Relaxed structures from a DFT study of S substituting for Si at the coincidence interface of Si-terminated NiSi2(111) with Ti-terminated TiN(111)

They can include metastable forms and reference structures, such as a clean host or a free molecule. Learned potentials proposed many of the starting structures, and made any amorphous part.

A periodic cell (N36Ni35SSi69Ti48), relaxed in r2SCAN with the first 45 atoms held:
189
Lattice="9.52 3.2978 0 -7.616 6.5957 0 0 0 25.4853" pbc="T T T"
N 3.16 1.16 19.832
N 0.298 1.735 19.925
N 5.089 3.35 19.925
N -3.524 4.99 19.925
N -2.553 2.259 19.969
N 7.909 2.808 19.999
N 2.236 3.923 19.963
N -0.642 4.45 19.999
N -6.387 5.575 19.963
N 4.115 6.116 19.999
N 1.256 6.656 20.042
N -1.602 7.174 19.963
Ti 4.713 1.685 20.968
Ti 1.928 2.243 20.968
Ti -4.779 6.147 20.968
Ti -0.06 0.109 21.111
Ti 3.859 4.474 21.111
Ti -1.936 5.493 21.111
Ti -0.968 2.774 21.222
Ti -3.791 3.374 21.222
Ti 6.621 3.927 21.222
Ti 0.981 4.978 21.207
Ti 2.846 7.258 21.207
Ti -0.061 7.733 21.207
Si 1.123 2.339 23.24
Si 5.199 2.334 23.24
Si -4.46 5.403 23.24
Si 2.999 5.609 23.225
Si -0.523 5.67 23.225
Si 1.291 8.69 23.225
Si -2.553 2.259 23.274
Ni 3.16 1.16 23.7
Ni -0.689 1.115 23.899
Ni -2.493 4.446 23.899
Ni 5.044 4.515 23.899
Ni 1.221 4.475 24.158
Ni 3.162 7.718 24.158
Ni -0.617 7.777 24.158
Si -0.659 3.339 24.746
Si 3.171 3.349 24.654
Si 6.956 3.378 24.746
Si -6.358 6.672 24.654
Si -2.567 6.651 24.654
Si 5.086 6.657 24.746
Si 1.256 6.656 24.872
Si 3.188 1.187 0.653
Si -0.618 1.182 0.754
Si -2.523 4.485 0.755
Si 5.09 4.493 0.755
Si 1.286 4.498 0.905
Si -0.612 7.784 0.908
Si 3.178 7.785 0.902
Ni -0.641 3.371 1.591
Ni 3.229 3.372 1.556
Ni 7.002 3.431 1.593
Ni -6.317 6.73 1.567
Ni -2.559 6.668 1.558
Ni 5.115 6.68 1.587
Ni 1.289 6.691 1.713
Si 1.304 2.317 2.342
Si 5.116 2.282 2.336
Si -2.523 2.309 2.388
Si -4.435 5.588 2.361
Si -0.634 5.583 2.373
Si 3.214 5.584 2.382
Si 1.3 8.916 2.373
Si -0.597 3.423 3.915
Si 3.259 3.417 3.901
Si 7.041 3.456 3.92
Si -6.29 6.749 3.914
Si -2.51 6.706 3.901
Si 5.12 6.719 3.919
Si 1.318 6.725 3.99
Ni 5.183 2.312 4.655
Ni -2.504 2.361 4.713
Ni 1.336 2.374 4.669
Ni -4.412 5.607 4.702
Ni -0.597 5.619 4.699
Ni 3.229 5.618 4.723
Ni 1.326 8.945 4.7
Si -0.574 1.273 5.412
Si 3.251 1.251 5.404
Si 5.141 4.51 5.456
Si -2.479 4.553 5.507
Si 1.316 4.553 5.524
Si -0.565 7.81 5.502
Si 3.215 7.822 5.517
Si 5.198 2.343 7.023
Si -2.464 2.391 7.046
Si 1.371 2.406 7.029
Si -4.326 5.658 7.046
Si 1.319 8.959 7.042
Si -0.549 5.646 7.072
Si 3.239 5.633 7.08
Ni 3.297 1.276 7.644
Ni -0.562 1.306 7.653
Ni 5.146 4.527 7.739
Ni -2.424 4.606 7.828
Ni -0.529 7.824 7.836
Ni 1.348 4.585 7.861
Ni 3.234 7.862 7.869
Si -6.265 6.783 8.285
Si 7.12 3.504 8.529
Si 5.188 6.744 8.477
Si -0.514 3.419 8.728
Si 3.256 3.388 8.691
Si 1.363 6.739 8.713
Si -2.533 6.838 8.708
Si 5.217 4.521 10.046
S 1.383 1.257 10.116
Si -2.362 4.619 10.128
Si -0.524 7.9 10.158
Si 1.393 4.518 10.271
Si 3.301 7.846 10.269
Ni 5.268 6.699 10.685
Ni 7.209 3.541 10.771
Ni 3.343 3.564 11.033
Ni 1.388 6.736 11.05
Ni -0.568 3.602 11.136
Ni -2.413 6.873 11.073
Si -0.371 1.343 11.692
Si 3.256 1.291 11.726
Si -2.542 2.373 11.692
Si 5.373 2.657 11.693
Si 3.41 5.732 11.662
Si -0.532 5.781 11.672
Ni -6.147 6.365 11.745
Si -4.055 5.333 11.757
Si 1.209 8.857 11.764
Ti 1.85 2.217 13.716
Ti -3.874 3.355 13.715
Ti 6.687 3.861 13.718
Ti 0.922 5.017 13.694
Ti 2.772 7.225 13.735
Ti -0.986 2.794 13.789
Ti 3.785 4.407 13.793
Ti -1.943 5.547 13.776
Ti -0.018 7.701 13.767
Ti -0.029 0.053 13.929
Ti 4.749 1.664 13.875
Ti -4.793 6.141 13.928
N 3.456 2.78 14.943
N 0.612 3.365 14.916
N -2.275 3.889 14.928
N -5.133 4.444 14.946
N 5.378 4.983 14.899
N 2.517 5.553 14.921
N 1.553 0.637 15.025
N -1.308 1.164 14.998
N 6.35 2.236 14.973
N -0.327 6.064 14.972
N -3.186 6.625 15.013
N 1.536 8.275 15.013
Ti 2.195 3.906 16.148
Ti 3.149 1.173 16.199
Ti 0.295 1.722 16.202
Ti -2.58 2.248 16.169
Ti 7.892 2.792 16.21
Ti 5.063 3.36 16.173
Ti -0.66 4.438 16.163
Ti -3.511 4.979 16.19
Ti -6.375 5.533 16.218
Ti 4.101 6.102 16.157
Ti 1.257 6.631 16.195
Ti -1.602 7.18 16.195
N 4.762 1.707 17.443
N 1.876 2.276 17.444
N 3.789 4.47 17.439
N -0.042 0.053 17.468
N -0.986 2.804 17.464
N -3.834 3.344 17.459
N 6.64 3.91 17.464
N 0.936 5 17.456
N -1.906 5.529 17.457
N -4.782 6.088 17.451
N 2.827 7.193 17.467
N -0.012 7.733 17.474
Ti 1.554 0.604 18.689
Ti -1.29 1.157 18.749
Ti 6.356 2.258 18.737
Ti 3.476 2.822 18.677
Ti 0.606 3.382 18.731
Ti -2.235 3.906 18.743
Ti -5.109 4.426 18.735
Ti 5.373 5.008 18.738
Ti -3.178 6.642 18.685
Ti 2.518 5.561 18.76
Ti -0.323 6.103 18.767
Ti 1.566 8.291 18.775

A slab (N36Ni35SSi69Ti48, net moment 6.8 μB), relaxed in r2SCAN with the first 45 atoms held:
189
Lattice="9.52 3.2978 0 -7.616 6.5957 0 0 0 36.29" pbc="T T F"
N 3.157 1.159 12.534
N 0.295 1.735 12.628
N 5.086 3.35 12.628
N -3.527 4.989 12.628
N -2.555 2.259 12.672
N 7.907 2.807 12.701
N 2.234 3.922 12.666
N -0.645 4.449 12.701
N -6.39 5.574 12.666
N 4.113 6.116 12.701
N 1.253 6.656 12.745
N -1.605 7.173 12.666
Ti 4.711 1.685 13.67
Ti 1.925 2.243 13.67
Ti -4.781 6.147 13.67
Ti -0.062 0.108 13.814
Ti 3.856 4.473 13.814
Ti -1.939 5.492 13.814
Ti -0.971 2.774 13.925
Ti -3.793 3.373 13.925
Ti 6.619 3.927 13.925
Ti 0.979 4.978 13.91
Ti 2.844 7.257 13.91
Ti -0.063 7.733 13.91
Si 1.121 2.339 15.942
Si 5.196 2.333 15.942
Si -4.462 5.402 15.942
Si 2.997 5.608 15.928
Si -0.526 5.669 15.928
Si 1.288 8.69 15.928
Si -2.555 2.259 15.977
Ni 3.157 1.159 16.403
Ni -0.691 1.114 16.601
Ni -2.496 4.445 16.601
Ni 5.042 4.515 16.601
Ni 1.219 4.474 16.86
Ni 3.159 7.717 16.86
Ni -0.619 7.776 16.86
Si -0.662 3.339 17.449
Si 3.169 3.348 17.356
Si 6.954 3.377 17.449
Si -6.36 6.671 17.356
Si -2.569 6.651 17.356
Si 5.083 6.656 17.449
Si 1.253 6.656 17.575
S -3.505 5.002 4.741
Ti -0.017 0.058 6.507
Ti 4.751 1.737 6.503
Ti 1.886 2.259 6.504
Ti -0.953 2.792 6.506
Ti -3.822 3.362 6.49
Ti 6.649 3.915 6.507
Ti 3.793 4.465 6.507
Ti 0.93 5.009 6.51
Ti -1.925 5.553 6.489
Ti -4.77 6.099 6.486
Ti 2.815 7.196 6.509
Ti -0.018 7.755 6.51
N -2.232 3.903 7.647
N -5.099 4.457 7.643
N -3.187 6.657 7.636
N 1.552 0.621 7.656
N -1.289 1.158 7.67
N 6.33 2.257 7.667
N 3.475 2.812 7.659
N 0.62 3.358 7.666
N 5.375 4.992 7.668
N 2.522 5.562 7.669
N -0.313 6.109 7.667
N 1.565 8.303 7.669
Ti 3.155 1.154 8.859
Ti 0.299 1.712 8.884
Ti -2.559 2.261 8.895
Ti 7.915 2.806 8.895
Ti 5.065 3.359 8.885
Ti 2.208 3.914 8.884
Ti -0.651 4.461 8.893
Ti -3.509 5.003 8.871
Ti -6.367 5.559 8.881
Ti 4.112 6.11 8.893
Ti 1.252 6.656 8.905
Ti -1.6 7.194 8.882
N 4.754 1.708 10.139
N 1.882 2.266 10.139
N -4.779 6.095 10.136
N -0.036 0.052 10.161
N -0.972 2.808 10.17
N -3.821 3.359 10.167
N 6.646 3.912 10.171
N 3.795 4.48 10.161
N 0.942 5.013 10.174
N -1.906 5.542 10.158
N 2.833 7.21 10.173
N -0.016 7.746 10.173
Ti 1.558 0.603 11.382
Ti 6.358 2.258 11.44
Ti 3.475 2.82 11.381
Ti 0.603 3.382 11.44
Ti -2.235 3.909 11.45
Ti -5.106 4.433 11.438
Ti -3.178 6.648 11.379
Ti -1.287 1.156 11.451
Ti 5.375 5.01 11.453
Ti 2.516 5.564 11.474
Ti -0.323 6.109 11.476
Ti 1.569 8.294 11.475
Si 3.159 1.158 18.836
Si -0.653 1.152 18.947
Si -2.547 4.457 18.946
Si 5.057 4.464 18.946
Si 1.253 4.465 19.094
Si -0.642 7.751 19.095
Si 3.151 7.75 19.095
Ni 3.187 3.331 19.737
Ni -2.59 6.639 19.74
Ni -6.354 6.695 19.74
Ni -0.673 3.335 19.786
Ni 6.957 3.389 19.782
Ni 5.091 6.649 19.788
Ni 1.255 6.654 19.906
Si 5.066 2.242 20.54
Si 1.264 2.268 20.545
Si -4.471 5.56 20.545
Si -2.555 2.258 20.591
Si -0.675 5.544 20.561
Si 3.181 5.536 20.561
Si 1.259 8.883 20.556
Si -0.661 3.347 22.118
Si 3.175 3.34 22.086
Si 6.962 3.372 22.111
Si -2.57 6.646 22.088
Si -6.354 6.678 22.087
Si 5.077 6.653 22.119
Si 1.259 6.656 22.183
Ni 5.075 2.244 22.871
Ni -2.557 2.256 22.919
Ni 1.258 2.274 22.881
Ni -0.668 5.549 22.889
Ni 3.179 5.534 22.889
Ni -4.471 5.556 22.886
Ni 1.26 8.883 22.878
Si -0.645 1.173 23.684
Si 3.158 1.164 23.661
Si 5.069 4.438 23.686
Si -2.565 4.456 23.678
Si 1.253 4.462 23.681
Si 3.151 7.749 23.661
Si -0.641 7.756 23.667
Si 5.064 2.25 25.214
Si -2.561 2.263 25.242
Si 1.252 2.266 25.228
Si 3.165 5.546 25.236
Si -4.462 5.559 25.232
Si -0.655 5.558 25.237
Si 1.263 8.869 25.221
Ni -0.651 1.171 25.999
Ni 3.158 1.171 25.968
Ni 5.063 4.44 26.001
Ni -2.556 4.458 25.985
Ni 1.252 4.462 26.006
Ni 3.148 7.75 25.969
Ni -0.638 7.763 25.982
Si 3.155 3.341 26.807
Si -0.669 3.372 26.806
Si 6.97 3.359 26.794
Si -6.347 6.65 26.775
Si -2.569 6.655 26.773
Si 1.266 6.668 26.803
Si 5.056 6.669 26.776
Si 3.158 1.133 28.407
Si -0.655 1.164 28.364
Si 5.066 4.44 28.366
Si -2.578 4.475 28.416
Si 1.256 4.456 28.379
Si -0.637 7.763 28.356
Si 3.184 7.763 28.407
Ni 5.064 6.605 29.004
Ni -6.399 6.673 29.003
Ni -2.511 6.687 29.001
Ni -0.626 3.342 29.072
Ni 3.161 3.385 29.073
Ni 6.971 3.357 29.076
Ni 1.229 6.644 29.069
Si 1.27 2.232 29.775
Si 5.05 2.239 29.769
Si -2.567 2.281 29.767
Si -0.68 5.558 29.769
Si 3.169 5.581 29.773
Si 1.284 8.854 29.765

A slab (N36Ni35SSi69Ti48, net moment 7.3 μB), relaxed in r2SCAN with the first 45 atoms held:
189
Lattice="9.52 3.2978 0 -7.616 6.5957 0 0 0 36.29" pbc="T T F"
N 3.157 1.159 12.534
N 0.295 1.735 12.628
N 5.086 3.35 12.628
N -3.527 4.989 12.628
N -2.555 2.259 12.672
N 7.907 2.807 12.701
N 2.234 3.922 12.666
N -0.645 4.449 12.701
N -6.39 5.574 12.666
N 4.113 6.116 12.701
N 1.253 6.656 12.745
N -1.605 7.173 12.666
Ti 4.711 1.685 13.67
Ti 1.925 2.243 13.67
Ti -4.781 6.147 13.67
Ti -0.062 0.108 13.814
Ti 3.856 4.473 13.814
Ti -1.939 5.492 13.814
Ti -0.971 2.774 13.925
Ti -3.793 3.373 13.925
Ti 6.619 3.927 13.925
Ti 0.979 4.978 13.91
Ti 2.844 7.257 13.91
Ti -0.063 7.733 13.91
Si 1.121 2.339 15.942
Si 5.196 2.333 15.942
Si -4.462 5.402 15.942
Si 2.997 5.608 15.928
Si -0.526 5.669 15.928
Si 1.288 8.69 15.928
Si -2.555 2.259 15.977
Ni 3.157 1.159 16.403
Ni -0.691 1.114 16.601
Ni -2.496 4.445 16.601
Ni 5.042 4.515 16.601
Ni 1.219 4.474 16.86
Ni 3.159 7.717 16.86
Ni -0.619 7.776 16.86
Si -0.662 3.339 17.449
Si 3.169 3.348 17.356
Si 6.954 3.377 17.449
Si -6.36 6.671 17.356
Si -2.569 6.651 17.356
Si 5.083 6.656 17.449
Si 1.253 6.656 17.575
Ti -0.021 0.061 6.503
Ti 4.747 1.713 6.5
Ti 1.883 2.263 6.5
Ti -0.972 2.81 6.504
Ti -3.823 3.357 6.504
Ti 6.648 3.912 6.504
Ti 3.792 4.463 6.503
Ti 0.933 5.01 6.506
Ti -1.918 5.556 6.503
Ti -4.777 6.104 6.501
Ti 2.839 7.205 6.506
Ti -0.015 7.758 6.507
N 1.566 0.61 7.653
N -1.29 1.159 7.664
N 6.33 2.258 7.66
N 3.475 2.813 7.653
N 0.62 3.36 7.66
N -2.235 3.906 7.664
N -5.096 4.459 7.66
N 5.378 5.012 7.664
N 2.523 5.562 7.663
N -0.33 6.104 7.663
N -3.187 6.654 7.653
N 1.565 8.304 7.663
Ti 3.157 1.16 8.859
Ti 0.298 1.714 8.882
Ti -2.555 2.26 8.896
Ti 7.915 2.807 8.894
Ti 5.065 3.36 8.882
Ti 2.208 3.915 8.883
Ti -0.648 4.458 8.894
Ti -3.509 5.004 8.882
Ti -6.371 5.557 8.882
Ti 4.107 6.11 8.894
Ti 1.253 6.657 8.903
Ti -1.6 7.2 8.882
N 4.754 1.711 10.138
N 1.881 2.268 10.138
N -4.78 6.097 10.138
N -0.037 0.054 10.16
N -0.97 2.807 10.169
N -3.822 3.359 10.169
N 6.646 3.911 10.169
N 3.795 4.479 10.16
N 0.943 5.014 10.173
N -1.904 5.543 10.16
N 2.83 7.209 10.173
N -0.015 7.746 10.172
Ti 1.559 0.603 11.382
Ti 6.358 2.259 11.441
Ti 3.474 2.821 11.382
Ti 0.604 3.382 11.441
Ti -5.107 4.433 11.441
Ti -3.178 6.649 11.382
Ti -1.287 1.156 11.452
Ti -2.234 3.908 11.452
Ti 5.375 5.01 11.453
Ti 2.515 5.564 11.475
Ti -0.324 6.109 11.475
Ti 1.567 8.295 11.475
Si 3.158 1.157 18.836
Si -0.653 1.152 18.946
Si -2.545 4.46 18.946
Si 5.058 4.462 18.946
Si 1.254 4.465 19.094
Si 3.154 7.748 19.095
Si -0.64 7.752 19.095
Ni 3.188 3.33 19.738
Ni -2.588 6.644 19.741
Ni -6.357 6.692 19.741
Ni -0.673 3.335 19.787
Ni 6.958 3.388 19.785
Ni 5.097 6.645 19.788
Ni 1.257 6.654 19.906
Si 5.066 2.246 20.548
Si 1.264 2.267 20.543
Si -4.471 5.56 20.541
Si -2.551 2.255 20.599
Si -0.675 5.545 20.561
Si 3.183 5.535 20.561
Si 1.256 8.88 20.564
Si -0.658 3.346 22.116
Si 3.174 3.34 22.085
Si 6.963 3.372 22.117
Si 5.085 6.648 22.118
Si -6.36 6.673 22.087
Si -2.569 6.654 22.088
Si 1.259 6.652 22.182
Ni -2.544 2.253 22.939
Ni 1.258 2.268 22.88
Ni 5.073 2.253 22.89
Ni -0.671 5.55 22.888
Ni 3.183 5.534 22.887
Ni -4.47 5.555 22.876
Ni 1.252 8.873 22.895
Si -0.635 1.163 23.7
Si 3.159 1.161 23.659
Si 5.073 4.448 23.701
Si -2.565 4.456 23.678
Si 1.254 4.46 23.67
Si 3.154 7.748 23.659
Si -0.651 7.75 23.682
Si 1.258 2.26 25.219
Si 5.066 2.267 25.229
Si 3.167 5.547 25.226
Si -4.46 5.556 25.206
Si -0.658 5.551 25.227
Si 1.247 8.854 25.235
Si -2.541 2.25 25.257
Ni -0.626 1.147 26.035
Ni 3.162 1.163 25.973
Ni -2.559 4.455 25.994
Ni 1.253 4.458 25.999
Ni 5.071 4.465 26.036
Ni -0.665 7.747 26.018
Ni 3.153 7.747 25.973
Si -0.643 3.351 26.793
Si 3.161 3.364 26.789
Si 6.973 3.353 26.799
Si -6.335 6.64 26.803
Si -2.572 6.644 26.801
Si 1.244 6.652 26.787
Si 5.058 6.671 26.805
Si 3.168 1.218 28.329
Si -2.501 4.418 28.343
Si 3.106 7.721 28.327
Si -0.599 1.12 28.407
Si 1.258 4.451 28.383
Si 5.078 4.501 28.408
Si -0.696 7.731 28.399
Ni -0.619 3.317 29.075
Ni 3.179 3.393 29.071
Ni 6.975 3.351 29.064
Ni -6.283 6.61 29.089
Ni -2.615 6.613 29.087
Ni 1.214 6.646 29.069
Ni 5.062 6.725 29.091
Si 1.286 2.242 29.814
Si 5.061 2.248 29.802
Si -2.553 2.261 29.803
Si -0.666 5.535 29.81
Si 3.155 5.578 29.809
Si 1.273 8.847 29.797
S -4.447 5.549 30.028
